Relaxed surfaces of Zn2SnTiN4 (Pmn21)

Miller indices refer to the conventional cell with roughly a = 6.6 Å, b = 5.7 Å, c = 5.4 Å. A slab's termination, or an adsorbate's site, needn't be the most stable one. Unless it was free, the lattice is the bulk crystal's, which may come from another functional.

A (010) slab (16 N, 4 Sn, 4 Ti and 8 Zn atoms), relaxed in r2SCAN+rVV10:
32
Lattice="5.3324 0 0 0 6.6298 0 0 0 24.1811" pbc="T T F"
N 3.342 1.735 7.374
N 3.342 4.895 7.374
Zn 5.231 1.68 7.653
Zn 5.231 4.949 7.653
Sn 2.71 0 8.208
Ti 2.708 3.315 8.19
N 0.773 3.315 8.289
N 0.643 0 8.385
N 3.298 3.315 10.083
N 3.473 0 10.18
Ti 0.037 0 10.265
Sn 0.022 3.315 10.253
N 0.677 1.588 11.144
Zn 2.722 1.658 11.096
N 0.677 5.042 11.144
Zn 2.722 4.972 11.096
N 3.344 1.727 13.037
N 3.344 4.903 13.037
Zn 0.056 1.657 13.085
Zn 0.056 4.973 13.085
Sn 2.688 0 13.928
Ti 2.703 3.315 13.916
N 0.807 3.315 14.001
N 0.632 0 14.098
N 3.309 3.315 15.796
N 3.439 0 15.892
Ti 0.042 0 15.991
Sn 0.044 3.315 15.973
Zn 2.564 1.634 16.528
Zn 2.564 4.995 16.528
N 0.675 1.58 16.807
N 0.675 5.05 16.807
